Relaxed crystal structures

CdSO4 (Cmcm), relaxed in r2SCAN+rVV10:
{"group": "Cmcm", "cell": {"a": 5.34, "b": 8.099, "c": 7.129}, "sites": [["Cd", "4a", 0, 0, 0], ["S", "4c", 0, 0.3654, 0.25], ["O", "8f", 0, 0.2689, 0.0766], ["O", "8g", 0.2276, 0.4743, 0.25]]}

CdV2O6 (Pm), relaxed in r2SCAN+rVV10:
{"group": "Pm", "cell": {"a": 5.192, "b": 3.577, "c": 6.624, "beta": 95.9}, "sites": [["Cd", "1a", 0.542, 0, 0.574], ["V", "1b", 0.0483, 0.5, 0.8269], ["V", "1a", 0.9647, 0, 0.1995], ["O", "1b", 1.0184, 0.5, 0.1181], ["O", "1a", 0.0086, 0, 0.8961], ["O", "1b", 0.8144, 0.5, 0.6304], ["O", "1b", 0.3401, 0.5, 0.7467], ["O", "1a", 0.1532, 0, 0.4131], ["O", "1a", 0.665, 0, 0.2551]]}

CdV2O6 (Cm), relaxed in r2SCAN+rVV10:
{"group": "Cm", "cell": {"a": 9.511, "b": 3.485, "c": 9.498, "beta": 137.44}, "sites": [["Cd", "2a", 0.538, 0, 0.4723], ["V", "2a", 0.512, 0, 0.8656], ["V", "2a", -0.0073, 0, 0.1321], ["O", "2a", 0.4544, 0, 0.0505], ["O", "2a", 1.0425, 0, 0.9469], ["O", "2a", 0.253, 0, 0.6424], ["O", "2a", 0.2388, 0, 0.3545], ["O", "2a", 0.6246, 0, 0.793], ["O", "2a", 0.8779, 0, 0.2111]]}

CdSO4 (R-3), relaxed in r2SCAN+rVV10:
{"group": "R-3", "cell": {"a": 5.192, "c": 19.06}, "sites": [["Cd", "6c", 0, 0, 0.2893], ["S", "6c", 0, 0, 0.092], ["O", "6c", 0, 0, 0.1675], ["O", "18f", 0.2291, -0.0689, 0.064]]}

CdVAsO6 (Cm), relaxed in r2SCAN+rVV10:
{"group": "Cm", "cell": {"a": 9.113, "b": 3.608, "c": 6.887, "beta": 109.7}, "sites": [["Cd", "2a", 0, 0, 0], ["V", "2a", 0.8122, 0, 0.3793], ["As", "2a", 0.2003, 0, 0.6657], ["O", "2a", 0.6642, 0, 0.1586], ["O", "2a", 0.3396, 0, 0.8997], ["O", "2a", 0.9658, 0, 0.3045], ["O", "2a", 0.0229, 0, 0.6912], ["O", "2a", 0.7062, 0, 0.5987], ["O", "2a", 0.2932, 0, 0.4635]]}

CdAs2O6 (C2/m), relaxed in r2SCAN+rVV10:
{"group": "C2/m", "cell": {"a": 9.904, "b": 3.788, "c": 6.512, "beta": 102.44}, "sites": [["Cd", "2a", 0, 0, 0], ["As", "4i", 0.2699, 0.5, 0.3291], ["O", "4i", 0.1348, 0.5, 0.1274], ["O", "4i", 0.4275, 0.5, 0.2921], ["O", "4i", 0.2458, 0.5, 0.5971]]}

CdNb2O6 (C2/m), relaxed in r2SCAN+rVV10:
{"group": "C2/m", "cell": {"a": 9.946, "b": 3.779, "c": 6.992, "beta": 115.4}, "sites": [["Cd", "2a", 0, 0, 0], ["Nb", "4i", 0.3194, 0.5, 0.3638], ["O", "4i", 0.1606, 0.5, 0.1082], ["O", "4i", 0.4843, 0.5, 0.3067], ["O", "4i", 0.1983, 0.5, 0.5665]]}
